Relaxed structures from a DFT study of Cl substituting for Si at the (211) twin boundary in C11b WSi2

They can include metastable forms and reference structures, such as a clean host or a free molecule. Learned potentials proposed many of the starting structures, and made any amorphous part.

A slab (ClSi107W54), relaxed in r2SCAN with the first 27 atoms held:
162
Lattice="9.3358 3.9674 0 -2.8725 7.9348 0 0 0 38.05" pbc="T T F"
Si 0.029 4.459 16.328
Si 7.211 4.459 16.328
Si 2.183 8.426 16.328
W 5.057 3.091 16.752
W 0.03 7.058 16.752
W 7.212 7.058 16.752
Si 2.868 1.698 17.099
Si 5.023 5.665 17.099
Si 7.177 9.633 17.099
W 0.805 2.892 18.322
Si 3.208 4.113 18.301
Si 0.98 5.388 18.327
Si 8.161 5.387 18.327
W 2.959 6.859 18.322
Si -1.819 8.081 18.301
Si 5.363 8.081 18.301
Si 3.134 9.355 18.327
W 5.113 10.826 18.322
Si 2.838 1.694 19.545
Si 4.993 5.662 19.545
Si 7.147 9.629 19.545
W 5.024 3.082 19.888
W -0.003 7.05 19.888
W 7.179 7.05 19.888
Si 0.002 4.45 20.311
Si 7.183 4.449 20.311
Si 2.156 8.417 20.311
Si 1.235 6.332 6.495
Si 8.417 6.332 6.495
Si 3.39 10.3 6.495
W -0.725 4.819 7.057
W 6.456 4.819 7.057
W 1.429 8.787 7.057
Si 4.274 3.494 7.413
Si -0.753 7.462 7.413
Si 6.428 7.462 7.413
Si 2.178 2.005 7.846
Si 4.332 5.973 7.846
Si 6.487 9.94 7.846
W 0.004 0.66 8.361
W 2.158 4.627 8.361
W 4.313 8.595 8.361
Si 0.028 3.203 8.73
Si 7.209 3.203 8.73
Si 2.182 7.17 8.73
Si 0.005 5.776 9.274
Si 7.186 5.776 9.274
Si 2.159 9.743 9.274
W 5.041 4.364 9.784
W 0.014 8.332 9.784
W 7.196 8.332 9.784
Si 2.884 2.96 10.198
Si -2.143 6.928 10.198
Si 5.039 6.928 10.198
Si 0.731 1.537 10.645
Si 2.886 5.505 10.645
Si 5.04 9.472 10.645
W 0.737 4.106 11.154
W 7.919 4.106 11.155
W 2.892 8.074 11.155
Si 5.769 2.704 11.622
Si 0.742 6.672 11.621
Si 7.923 6.672 11.621
Si -1.421 5.253 12.089
Si 5.761 5.253 12.089
Si 0.734 9.22 12.089
W 3.608 3.849 12.567
W -1.418 7.816 12.567
W 5.763 7.816 12.567
Si 1.462 2.45 13.047
Si 3.616 6.418 13.047
Si 5.771 10.385 13.047
Si 1.448 4.995 13.471
Si 8.629 4.995 13.471
Si 3.602 8.962 13.471
W -0.699 3.582 13.981
W 6.483 3.582 13.981
W 1.456 7.549 13.981
Si 4.332 2.186 14.457
Si -0.694 6.153 14.457
Si 6.487 6.153 14.457
Si 4.301 4.723 14.888
Si -0.726 8.69 14.888
Si 6.455 8.69 14.889
W 2.158 3.326 15.371
W 4.313 7.293 15.372
W 6.467 11.26 15.372
Si 0.05 1.916 15.87
Si 2.204 5.884 15.87
Si 4.358 9.851 15.87
Si 0.023 1.909 20.77
Si 2.177 5.877 20.77
Si 4.331 9.844 20.77
W 2.13 3.317 21.281
W 4.284 7.284 21.281
W 6.438 11.252 21.28
Si 4.271 4.712 21.752
Si -0.756 8.68 21.75
Si 6.425 8.68 21.75
Si 4.302 2.176 22.185
Si -0.724 6.143 22.184
Si 6.456 6.143 22.185
W -0.732 3.571 22.657
W 6.449 3.571 22.658
W 1.422 7.539 22.658
Si 1.415 4.989 23.167
Si 8.596 4.989 23.167
Si 3.569 8.956 23.168
Si 1.432 2.443 23.589
Si 3.585 6.41 23.589
Si 5.741 10.379 23.589
W 3.581 3.841 24.091
W -1.446 7.809 24.087
W 5.734 7.807 24.087
Si -1.452 5.239 24.56
Si 5.729 5.237 24.563
Si 0.702 9.208 24.563
Si 5.731 2.698 25.029
Si 0.704 6.667 25.028
Si 7.886 6.665 25.028
W 0.701 4.099 25.474
W 7.881 4.099 25.477
W 2.855 8.066 25.48
Si 0.708 1.538 25.963
Si 2.859 5.5 25.961
Si 5.014 9.472 25.957
Si 2.859 2.95 26.446
Si -2.165 6.92 26.431
Si 5.016 6.917 26.428
W 5.011 4.349 26.912
W -0.011 8.325 26.906
W 7.166 8.323 26.893
Si -0.019 5.751 27.401
Si 7.16 5.755 27.408
Si 2.129 9.725 27.408
Si -0.018 3.206 27.861
Si 7.158 3.211 27.864
Si 2.123 7.176 27.867
W -0.02 0.65 28.262
W 2.124 4.612 28.261
W 4.288 8.58 28.259
Si 2.136 2.079 28.827
Si 4.273 6.018 28.772
Si 6.431 9.992 28.779
Si -0.742 7.408 29.291
Si 6.472 7.421 29.315
Si 4.301 3.452 29.368
W -0.745 4.875 29.679
W 6.459 4.885 29.706
W 1.425 8.814 29.695
Si -0.704 2.269 30.227
Si 1.421 6.213 30.194
Si 3.597 10.192 30.198
Si 8.57 3.76 30.639
Si 3.553 7.667 30.592
Si 1.413 3.771 30.695
W 1.408 1.078 31
W 3.567 5.148 30.977
W 5.694 9.035 30.993
Si -1.68 6.537 31.523
Si 5.598 6.566 31.54
Cl 0.681 9.206 32.16

A slab (ClSi107W54), relaxed in r2SCAN with the first 27 atoms held:
162
Lattice="9.3358 3.9674 0 -2.8725 7.9348 0 0 0 38.05" pbc="T T F"
Si 0.029 4.459 16.328
Si 7.211 4.459 16.328
Si 2.183 8.426 16.328
W 5.057 3.091 16.752
W 0.03 7.058 16.752
W 7.212 7.058 16.752
Si 2.868 1.698 17.099
Si 5.023 5.665 17.099
Si 7.177 9.633 17.099
W 0.805 2.892 18.322
Si 3.208 4.113 18.301
Si 0.98 5.388 18.327
Si 8.161 5.387 18.327
W 2.959 6.859 18.322
Si -1.819 8.081 18.301
Si 5.363 8.081 18.301
Si 3.134 9.355 18.327
W 5.113 10.826 18.322
Si 2.838 1.694 19.545
Si 4.993 5.662 19.545
Si 7.147 9.629 19.545
W 5.024 3.082 19.888
W -0.003 7.05 19.888
W 7.179 7.05 19.888
Si 0.002 4.45 20.311
Si 7.183 4.449 20.311
Si 2.156 8.417 20.311
Si 1.235 6.332 6.495
Si 8.416 6.332 6.495
Si 3.389 10.3 6.495
W -0.725 4.819 7.058
W 6.456 4.819 7.058
W 1.429 8.786 7.058
Si 4.274 3.494 7.414
Si -0.753 7.461 7.414
Si 6.428 7.461 7.414
Si 2.178 2.005 7.846
Si 4.332 5.972 7.846
Si 6.487 9.94 7.846
W 0.004 0.66 8.361
W 2.158 4.627 8.361
W 4.312 8.594 8.361
Si 0.028 3.202 8.731
Si 7.209 3.202 8.731
Si 2.182 7.17 8.731
Si 0.004 5.775 9.274
Si 7.186 5.775 9.274
Si 2.159 9.743 9.274
W 5.041 4.364 9.784
W 0.014 8.332 9.784
W 7.196 8.332 9.784
Si 2.884 2.96 10.198
Si -2.143 6.927 10.198
Si 5.038 6.927 10.198
Si 0.731 1.537 10.645
Si 2.885 5.504 10.645
Si 5.04 9.472 10.645
W 0.737 4.106 11.155
W 7.918 4.106 11.155
W 2.891 8.074 11.155
Si 5.769 2.704 11.622
Si 0.742 6.671 11.622
Si 7.923 6.671 11.622
Si -1.421 5.253 12.09
Si 5.761 5.253 12.09
Si 0.734 9.22 12.09
W 3.608 3.848 12.567
W -1.419 7.816 12.567
W 5.763 7.816 12.567
Si 1.462 2.45 13.047
Si 3.616 6.418 13.047
Si 5.771 10.385 13.047
Si 1.448 4.995 13.471
Si 8.629 4.995 13.471
Si 3.602 8.962 13.471
W -0.699 3.582 13.981
W 6.483 3.582 13.981
W 1.456 7.549 13.981
Si 4.332 2.186 14.458
Si -0.695 6.153 14.457
Si 6.487 6.153 14.457
Si 4.301 4.723 14.889
Si -0.726 8.69 14.889
Si 6.455 8.69 14.889
W 2.158 3.325 15.372
W 4.313 7.293 15.372
W 6.467 11.26 15.372
Si 0.05 1.916 15.87
Si 2.204 5.884 15.87
Si 4.358 9.851 15.87
Si 0.023 1.909 20.769
Si 2.179 5.877 20.769
Si 4.331 9.845 20.771
W 2.13 3.318 21.281
W 4.286 7.286 21.281
W 6.44 11.252 21.282
Si -0.755 8.681 21.75
Si 6.426 8.68 21.75
Si 4.272 4.714 21.75
Si 4.304 2.177 22.184
Si -0.723 6.144 22.183
Si 6.457 6.144 22.186
W -0.731 3.572 22.659
W 6.45 3.572 22.659
W 1.423 7.54 22.658
Si 1.417 4.99 23.166
Si 8.598 4.988 23.168
Si 3.571 8.957 23.171
Si 1.434 2.445 23.589
Si 3.587 6.413 23.59
Si 5.74 10.377 23.591
W 3.583 3.844 24.087
W -1.446 7.808 24.087
W 5.739 7.81 24.089
Si -1.448 5.239 24.553
Si 5.734 5.24 24.563
Si 0.705 9.209 24.559
Si 5.735 2.701 25.026
Si 0.707 6.669 25.032
Si 7.889 6.665 25.027
W 0.702 4.1 25.476
W 7.89 4.096 25.48
W 2.849 8.071 25.48
Si 0.713 1.534 25.962
Si 2.858 5.512 25.966
Si 5.007 9.469 25.981
Si 2.866 2.958 26.428
Si -2.161 6.916 26.426
Si 5.012 6.918 26.423
W 5.016 4.372 26.904
W -0.017 8.32 26.89
W 7.182 8.316 26.907
Si 7.175 5.741 27.405
Si -0.012 5.754 27.412
Si 2.128 9.736 27.4
Si -0.012 3.211 27.855
Si 7.156 3.208 27.876
Si 2.158 7.195 27.904
W 4.304 8.601 28.243
W 0.004 0.642 28.284
W 2.127 4.617 28.262
Si 2.173 2.066 28.787
Si 4.253 6.03 28.801
Si 6.445 9.991 28.79
Si 6.331 7.441 29.168
Si 4.345 3.488 29.334
Si -0.714 7.396 29.316
W 1.355 8.874 29.649
W -0.724 4.845 29.731
W 6.472 4.878 29.702
Si -0.535 2.249 30.214
Si 1.422 6.271 30.18
Si 3.536 10.123 30.22
Si 8.6 3.698 30.627
Si 1.456 3.768 30.642
W 1.47 1.081 31.028
W 3.548 5.157 31.014
W 5.701 9.025 31.016
Si 6.851 6.841 31.383
Si 3.475 2.656 31.498
Si -1.645 6.542 31.562
Cl 4.102 7.261 32.234

A slab (ClSi107W54), relaxed in r2SCAN with the first 27 atoms held:
162
Lattice="9.3358 3.9674 0 -2.8725 7.9348 0 0 0 38.05" pbc="T T F"
Si 0.029 4.459 16.328
Si 7.211 4.459 16.328
Si 2.183 8.426 16.328
W 5.057 3.091 16.752
W 0.03 7.058 16.752
W 7.212 7.058 16.752
Si 2.868 1.698 17.099
Si 5.023 5.665 17.099
Si 7.177 9.633 17.099
W 0.805 2.892 18.322
Si 3.208 4.113 18.301
Si 0.98 5.388 18.327
Si 8.161 5.387 18.327
W 2.959 6.859 18.322
Si -1.819 8.081 18.301
Si 5.363 8.081 18.301
Si 3.134 9.355 18.327
W 5.113 10.826 18.322
Si 2.838 1.694 19.545
Si 4.993 5.662 19.545
Si 7.147 9.629 19.545
W 5.024 3.082 19.888
W -0.003 7.05 19.888
W 7.179 7.05 19.888
Si 0.002 4.45 20.311
Si 7.183 4.449 20.311
Si 2.156 8.417 20.311
Cl 1.954 7.446 4.968
Si 8.405 6.322 6.479
Si 3.429 10.308 6.521
Si 1.176 6.192 6.609
W 1.416 8.81 7.04
W -0.785 4.793 7.054
W 6.456 4.812 7.065
Si 4.274 3.482 7.427
Si 6.406 7.439 7.425
Si -0.778 7.481 7.381
Si 2.175 2.019 7.845
Si 4.338 5.975 7.849
Si 6.472 9.945 7.859
W 0.002 0.67 8.363
W 2.176 4.624 8.364
W 4.314 8.599 8.372
Si 0.017 3.205 8.73
Si 7.208 3.206 8.749
Si 2.188 7.184 8.733
Si -0.003 5.772 9.263
Si 7.183 5.776 9.28
Si 2.161 9.75 9.273
W 5.036 4.368 9.788
W 0.019 8.329 9.762
W 7.192 8.334 9.785
Si 2.884 2.957 10.212
Si -2.143 6.929 10.198
Si 5.036 6.928 10.206
Si 0.731 1.537 10.641
Si 2.884 5.507 10.647
Si 5.038 9.471 10.649
W 0.736 4.108 11.15
W 7.917 4.107 11.155
W 2.888 8.076 11.156
Si 5.769 2.706 11.627
Si 0.74 6.674 11.617
Si 7.924 6.674 11.625
Si -1.421 5.254 12.088
Si 5.76 5.253 12.093
Si 0.734 9.219 12.087
W 3.607 3.848 12.568
W -1.416 7.818 12.562
W 5.763 7.815 12.57
Si 1.462 2.451 13.046
Si 3.616 6.419 13.049
Si 5.771 10.386 13.048
Si 1.447 4.996 13.47
Si 8.63 4.995 13.472
Si 3.602 8.962 13.473
W -0.698 3.583 13.98
W 6.483 3.583 13.982
W 1.455 7.549 13.979
Si 4.332 2.186 14.457
Si -0.694 6.154 14.457
Si 6.487 6.154 14.458
Si 4.301 4.723 14.89
Si -0.726 8.69 14.888
Si 6.456 8.69 14.89
W 2.158 3.326 15.371
W 4.312 7.293 15.372
W 6.468 11.261 15.37
Si 0.05 1.917 15.871
Si 2.204 5.884 15.871
Si 4.359 9.851 15.872
Si 0.024 1.909 20.77
Si 2.178 5.876 20.771
Si 4.332 9.844 20.772
W 2.13 3.317 21.28
W 4.284 7.284 21.28
W 6.44 11.252 21.28
Si 6.426 8.679 21.75
Si 4.272 4.712 21.752
Si -0.755 8.679 21.751
Si 4.303 2.175 22.186
Si -0.723 6.142 22.184
Si 6.457 6.142 22.186
W -0.73 3.571 22.657
W 6.45 3.569 22.657
W 1.423 7.537 22.657
Si 1.417 4.989 23.169
Si 8.598 4.987 23.166
Si 3.571 8.954 23.172
Si 1.435 2.441 23.59
Si 3.586 6.409 23.593
Si 5.742 10.374 23.589
W 3.583 3.839 24.089
W -1.446 7.806 24.086
W 5.737 7.806 24.083
Si -1.45 5.238 24.559
Si 5.732 5.237 24.56
Si 0.705 9.204 24.563
Si 5.732 2.696 25.029
Si 0.708 6.665 25.034
Si 7.889 6.663 25.028
W 0.705 4.097 25.477
W 7.884 4.097 25.472
W 2.85 8.063 25.479
Si 0.71 1.531 25.963
Si 2.86 5.505 25.975
Si 5.012 9.466 25.972
Si 2.863 2.949 26.435
Si -2.164 6.916 26.434
Si 5.018 6.912 26.425
W 5.015 4.362 26.904
W -0.011 8.319 26.897
W 7.178 8.316 26.895
Si -0.013 5.757 27.409
Si 7.162 5.751 27.398
Si 2.14 9.716 27.41
Si 7.163 3.198 27.848
Si -0.015 3.202 27.855
Si 2.163 7.182 27.916
W 4.315 8.591 28.224
W -0.017 0.646 28.271
W 2.127 4.605 28.269
Si 2.156 2.049 28.809
Si 4.266 6.045 28.806
Si 6.42 9.987 28.785
Si 4.319 3.462 29.318
Si -0.729 7.409 29.319
Si 6.435 7.433 29.29
W -0.755 4.869 29.678
W 6.458 4.861 29.698
W 1.381 8.852 29.68
Si -0.729 2.254 30.213
Si 1.413 6.228 30.212
Si 3.564 10.131 30.167
Si 1.342 3.734 30.639
Si 8.551 3.727 30.618
W 1.377 1.081 31.019
W 3.533 5.068 31.005
W 5.656 9.008 31.003
Si 5.552 6.523 31.416
Si 3.386 2.619 31.514
Si -1.681 6.501 31.509
